Relaxed point defects in KV2Mo2AsO12 (P-1)

Each is one defect in a periodic cell, named by the atoms that it adds and removes. Nearby atoms may have rearranged, and its site needn't be the most stable one. Unless it was free, the lattice is the bulk crystal's, which may come from another functional.

One Mo vacancy (As4K4Mo7O48V8), relaxed in r2SCAN+rVV10:
71
Lattice="-4.2449 -3.998 -6.4992 0.0086 -9.3034 0.182 -21.5946 -3.8897 -6.4253" pbc="T T T"
V -21.805 -15.381 -11.075
O -23.41 -6.965 -10.572
O -22.217 -13.573 -10.409
O -21.246 -10.316 -10.228
O -17.717 -14.792 -10.045
As -15.327 -8.236 -9.73
As -23.513 -12.902 -9.584
As -14.869 -12.986 -9.464
O -21.099 -6.429 -9.262
O -17.418 -10.641 -9.015
O -16.621 -7.609 -8.914
O -23.07 -11.521 -8.679
O -14.241 -8.885 -8.606
O -15.448 -14.229 -8.502
O -22.669 -8.687 -8.452
O -14.276 -11.817 -8.395
V -13.01 -10.368 -8.381
O -20.452 -11.768 -8.265
V -21.494 -10.585 -8.277
V -17.23 -5.66 -8.306
O -11.584 -8.979 -8.227
O -11.549 -11.681 -8.057
O -20.245 -9.147 -7.997
Mo -20.529 -7.34 -7.892
Mo -11.721 -7.23 -7.86
O -9.373 -13.497 -7.784
Mo -9.786 -11.796 -7.8
O -18.855 -6.809 -7.785
O -10.052 -6.676 -7.705
O -17.972 -13.658 -7.614
K -17.509 -8.926 -6.801
O -16.464 -6.257 -6.529
O -7.677 -6.041 -6.533
O -12.543 -6.9 -6.36
O -21.246 -6.742 -6.38
K -12.907 -3.962 -6.433
K -20.189 -3.941 -6.38
O -13.309 -10.277 -6.349
K -8.573 -8.538 -6.261
O -9.392 -11.109 -6.226
O -18.182 -11.296 -6.04
O -15.828 -10.471 -5.063
O -7.101 -10.57 -5.021
Mo -5.423 -10.062 -4.977
Mo -16.078 -5.502 -4.984
O -16.587 -3.831 -5.04
Mo -14.183 -9.882 -4.868
Mo -7.333 -5.453 -4.915
O -5.561 -8.3 -4.805
O -7.813 -3.767 -4.821
O -14.306 -5.523 -4.681
O -14.293 -8.111 -4.57
O -5.585 -5.581 -4.608
V -4.125 -6.876 -4.443
V -8.82 -11.4 -4.327
O -3.017 -8.483 -4.341
O -11.629 -5.481 -4.308
O -10.442 -3.109 -4.323
O -2.793 -5.544 -4.164
O -11.75 -8.296 -4.057
V -12.921 -6.808 -4.056
O -9.424 -9.588 -3.984
O -8.33 -6.461 -3.842
O -4.709 -10.877 -3.597
As -2.272 -4.306 -3.093
O -8.259 -2.261 -2.622
O -4.581 -6.95 -2.507
O -3.57 -3.69 -2.203
O -2.524 -10.11 -2.023
V -4.099 -1.843 -1.908
O -0.356 -6.619 0.009
